Relaxed structures from a DFT study of HCHO adsorbed on α-cristobalite SiO2(101) with 2.4 OSiMe3 and 2.4 OH per nm²

They can include metastable forms and reference structures, such as a clean host or a free molecule. Learned potentials proposed many of the starting structures, and made any amorphous part.

A slab (C12H48O64Si36), relaxed in r2SCAN+rVV10 with the first 40 atoms held:
160
Lattice="12.8567 0 0 -2.0524 12.6918 0 0 0 29" pbc="T T F"
H 7.08 2.814 5
H 3.353 5.987 5
H -0.375 9.16 5
H 8.755 12.333 5
H 1.73 0.184 5.474
H 10.859 3.357 5.474
H 7.132 6.53 5.474
H 3.405 9.703 5.474
O 5.86 1.102 6.332
O 2.133 4.275 6.332
O 11.262 7.448 6.332
O 7.535 10.621 6.332
Si 6.589 2.542 6.355
Si 2.862 5.715 6.355
Si -0.866 8.888 6.355
Si 8.264 12.061 6.355
Si 2.254 0.294 6.843
O 9.267 0.518 6.773
Si 11.383 3.467 6.843
O 5.539 3.691 6.773
Si 7.656 6.64 6.843
O 1.812 6.864 6.773
Si 3.929 9.813 6.843
O 10.941 10.037 6.773
O 0 2.816 6.898
O 9.129 5.989 6.898
O 5.402 9.162 6.898
O 1.675 12.335 6.898
Si 5.232 0.017 7.345
O 2.383 1.84 7.29
Si 1.505 3.19 7.345
O 11.512 5.013 7.29
Si 10.634 6.363 7.345
O 7.785 8.186 7.29
Si 6.907 9.536 7.345
O 4.058 11.358 7.29
O 7.806 2.577 7.414
O 4.078 5.75 7.414
O 0.351 8.923 7.414
O 9.48 12.096 7.414
Si 9.104 1.723 7.834
Si 1.649 8.069 7.834
O 10.411 2.671 7.866
Si 5.376 4.889 7.852
O 6.681 5.844 7.866
O 2.957 9.017 7.866
Si 10.778 11.235 7.852
O -0.774 12.19 7.866
O 5.283 0.645 8.832
O 1.523 3.805 8.849
O 10.685 6.99 8.832
O 6.926 10.151 8.849
O 8.884 1.125 9.31
O 5.184 4.291 9.341
O 1.428 7.471 9.309
O 10.586 10.636 9.34
O 9.6 5.057 10.216
O 2.145 11.403 10.212
Si 4.853 0.187 10.318
O 0.499 1.871 10.272
Si 10.256 6.534 10.319
O 5.904 8.216 10.273
Si 1.124 3.36 10.352
Si 6.527 9.705 10.352
O 11.104 0.577 10.643
O 3.651 6.923 10.637
Si 9.606 1.16 10.749
Si 2.152 7.505 10.746
O 7.366 3.752 10.751
Si 5.855 4.314 10.814
O -0.088 10.097 10.751
Si -1.599 10.66 10.813
O 3.749 1.21 10.899
O 9.152 7.557 10.898
O 0.015 4.352 10.993
O 5.418 10.697 10.991
O 6.133 0.223 11.297
Si 12.564 0.873 11.271
O 9.682 2.666 11.34
O 2.408 3.413 11.326
Si 8.868 4.062 11.267
O 11.536 6.571 11.297
Si 5.109 7.218 11.27
O 2.23 9.012 11.337
O 7.811 9.76 11.326
Si 1.415 10.407 11.264
O 5.914 5.825 11.398
O -1.539 12.172 11.396
O 8.749 0.223 11.73
O 1.296 6.569 11.728
O 4.984 3.383 11.803
O 10.387 9.731 11.803
Si 3.629 2.502 11.869
Si -0.071 5.717 11.863
Si 9.032 8.849 11.868
Si 5.33 12.062 11.863
O 12.478 1.482 12.773
O 8.915 4.682 12.764
O 5.016 7.83 12.77
O 1.466 11.028 12.761
H 12.105 2.363 12.883
H 8.505 5.538 12.919
H 4.644 8.71 12.877
H 1.046 11.879 12.919
O 3.361 1.992 13.36
O -0.254 5.411 13.432
O 8.763 8.337 13.358
O 5.146 11.75 13.431
H 7.83 2.17 13.477
H 0.386 8.522 13.47
H 6.127 1.918 13.865
H -1.314 8.27 13.868
H 9.979 0.173 14.23
C 7.144 1.813 14.248
H 2.539 6.523 14.206
C -0.295 8.165 14.246
H 1.072 3.578 14.405
H 6.474 9.92 14.419
Si 7.557 0.06 14.725
H 7.147 6.031 14.723
Si 0.121 6.413 14.722
H -0.35 12.383 14.676
Si 2.819 1.879 14.92
Si 8.237 8.236 14.925
H 0.367 2.107 15.067
H 7.252 2.487 15.102
C 1.212 2.792 15.148
H 8.851 5.81 15.149
C 1.944 6.323 15.101
H 5.782 8.431 15.052
H -0.182 8.841 15.098
H 1.342 12.132 15.138
C 7.326 12.665 15.12
C 6.617 9.125 15.151
C 2.522 0.078 15.29
C 7.973 6.435 15.317
H 2.251 5.357 15.504
H 7.63 11.701 15.527
H 4.385 3.616 15.727
H 9.794 10.002 15.687
H 2.201 7.087 15.841
H 9.627 0.74 15.861
H 3.41 12.237 15.934
H 5.035 2.008 16.045
C 4.121 2.601 16.038
H 10.893 5.929 15.965
H 10.455 8.407 16.041
C 9.537 8.994 16.022
H 1.181 3.256 16.136
H 6.571 9.573 16.147
C 4.475 12.145 16.149
C -0.896 5.816 16.159
H 0.16 12.66 16.334
H -0.706 4.759 16.357
H 7.687 6.328 16.367
H 4.682 11.093 16.356
H 9.165 9.068 17.048
H 6.737 0.024 17.058
H 3.746 2.653 17.064
H -0.659 6.377 17.067
